Relaxed surfaces of W2V2O11 (C2/m)

Miller indices refer to the conventional cell with roughly a = 26.6 Å, b = 3.7 Å, c = 4.0 Å, beta = 91.0°. A slab's termination, or an adsorbate's site, needn't be the most stable one. Unless it was free, the lattice is the bulk crystal's, which may come from another functional.

A (001) slab (33 O, 6 V and 6 W atoms), relaxed in r2SCAN+rVV10:
45
Lattice="3.703 0 0 1.8515 13.1952 0 0 0 26.7921" pbc="T T F"
O 1.852 7.716 7.228
O 3.703 1.802 7.272
V 1.852 7.732 8.786
W 3.703 1.868 8.954
O 3.703 3.777 9.188
O 3.703 7.344 9.181
O 1.852 9.491 9.171
O 1.852 1.837 9.325
O 1.852 5.808 9.299
O 3.703 11.269 9.318
O 1.852 13.106 9.268
V 3.703 5.463 9.724
W 1.852 11.311 9.717
O 3.703 1.835 11.323
O 3.703 5.418 11.3
O 1.852 7.792 11.402
O 1.852 11.284 11.435
W 3.703 1.858 13.046
V 1.852 7.731 12.981
O 1.852 1.873 13.369
O 3.703 3.731 13.353
O 1.852 5.811 13.435
O 3.703 7.364 13.357
O 1.852 9.444 13.44
O 3.703 11.302 13.423
O 1.852 13.185 13.396
W 1.852 11.317 13.746
V 3.703 5.443 13.811
O 3.703 1.89 15.358
O 3.703 5.382 15.39
O 1.852 7.757 15.492
O 1.852 11.34 15.469
W 3.703 1.863 17.075
V 1.852 7.712 17.068
O 3.703 0.068 17.524
O 1.852 1.905 17.474
O 3.703 7.367 17.493
O 3.703 11.337 17.467
O 3.703 3.684 17.621
O 1.852 5.83 17.611
O 1.852 9.398 17.604
W 1.852 11.306 17.838
V 3.703 5.442 18.006
O 1.852 11.373 19.52
O 3.703 5.459 19.564

A (20-1) slab (33 O, 6 V and 6 W atoms), relaxed in r2SCAN+rVV10:
45
Lattice="3.703 0 0 1.8515 13.7921 0 0 0 29.3316" pbc="T T F"
O 1.852 7.449 8.37
O 3.703 1.695 9.201
O 1.852 10.071 9.496
V 1.852 8.14 9.761
O 3.703 8.291 10.125
O 1.852 13.029 10.354
W 3.703 1.05 10.752
W 1.852 11.184 10.874
O 3.703 11.484 11.014
O 1.852 6.77 11.14
O 1.852 1.004 11.181
O 3.703 2.72 11.794
O 1.852 10.219 12.344
O 1.852 4.448 12.652
V 1.852 6.377 12.73
V 3.703 3.99 12.911
O 3.703 5.945 12.928
O 3.703 0.036 13.198
O 1.852 7.891 13.539
O 3.703 9.598 14.2
O 3.703 3.37 14.377
W 1.852 9.594 14.475
O 1.852 11.466 14.666
W 1.852 13.338 14.856
O 1.852 5.771 14.955
O 3.703 13.335 15.131
O 3.703 1.249 15.793
O 1.852 9.105 16.133
O 1.852 3.196 16.404
V 1.852 5.151 16.421
V 3.703 2.764 16.602
O 3.703 4.693 16.68
O 1.852 12.714 16.988
O 1.852 6.421 17.538
O 3.703 2.371 18.192
O 3.703 8.137 18.15
O 3.703 11.449 18.318
W 1.852 11.749 18.458
W 1.852 8.091 18.58
O 1.852 9.904 18.977
O 1.852 0.849 19.206
V 3.703 1.001 19.57
O 1.852 12.861 19.836
O 1.852 7.446 20.131
O 3.703 1.691 20.962

A (001) slab (55 O, 10 V and 10 W atoms), relaxed in r2SCAN+rVV10 with the first 25 atoms held:
75
Lattice="3.703 0 0 1.8515 13.1952 0 0 0 34.7843" pbc="T T F"
O 1.852 5.802 13.432
W 1.852 11.315 13.689
V 3.703 5.452 13.795
O 3.703 1.843 15.362
O 3.703 5.431 15.377
O 1.852 7.738 15.411
O 1.852 11.326 15.426
V 1.852 7.717 16.993
W 3.703 1.855 17.099
O 1.852 1.87 17.395
O 3.703 3.724 17.391
O 1.852 5.796 17.428
O 3.703 7.367 17.357
O 1.852 9.44 17.393
O 3.703 11.294 17.389
O 1.852 13.18 17.392
W 1.852 11.309 17.685
V 3.703 5.447 17.791
O 3.703 1.838 19.358
O 3.703 5.426 19.373
O 1.852 7.733 19.407
O 1.852 11.321 19.422
V 1.852 7.712 20.989
W 3.703 1.849 21.096
O 3.703 7.362 21.353
O 1.852 7.693 7.231
O 3.703 1.799 7.297
V 1.852 7.721 8.788
W 3.703 1.868 8.979
O 3.703 3.776 9.196
O 3.703 7.335 9.183
O 1.852 9.485 9.154
O 1.852 1.833 9.349
O 1.852 5.798 9.309
O 3.703 11.265 9.295
O 1.852 13.103 9.28
V 3.703 5.458 9.735
W 1.852 11.304 9.698
O 3.703 5.403 11.312
O 3.703 1.854 11.352
O 1.852 7.775 11.373
O 1.852 11.268 11.417
V 1.852 7.726 12.955
W 3.703 1.864 13.081
O 3.703 7.358 13.318
O 1.852 1.853 13.388
O 3.703 3.728 13.383
O 1.852 9.434 13.392
O 3.703 11.278 13.378
O 1.852 13.166 13.369
O 1.852 1.886 21.406
O 3.703 3.729 21.393
O 1.852 9.436 21.402
O 3.703 11.311 21.396
O 1.852 13.193 21.415
O 1.852 5.806 21.466
W 1.852 11.3 21.704
V 3.703 5.438 21.83
O 3.703 1.896 23.368
O 3.703 5.389 23.412
O 1.852 11.31 23.432
O 1.852 7.761 23.472
V 1.852 7.706 25.049
W 3.703 1.86 25.086
O 3.703 11.331 25.435
O 3.703 0.061 25.504
O 1.852 1.898 25.49
O 3.703 7.366 25.475
O 3.703 3.679 25.631
O 1.852 5.828 25.601
O 1.852 9.388 25.588
W 1.852 11.296 25.805
V 3.703 5.443 25.996
O 1.852 11.365 27.487
O 3.703 5.471 27.554
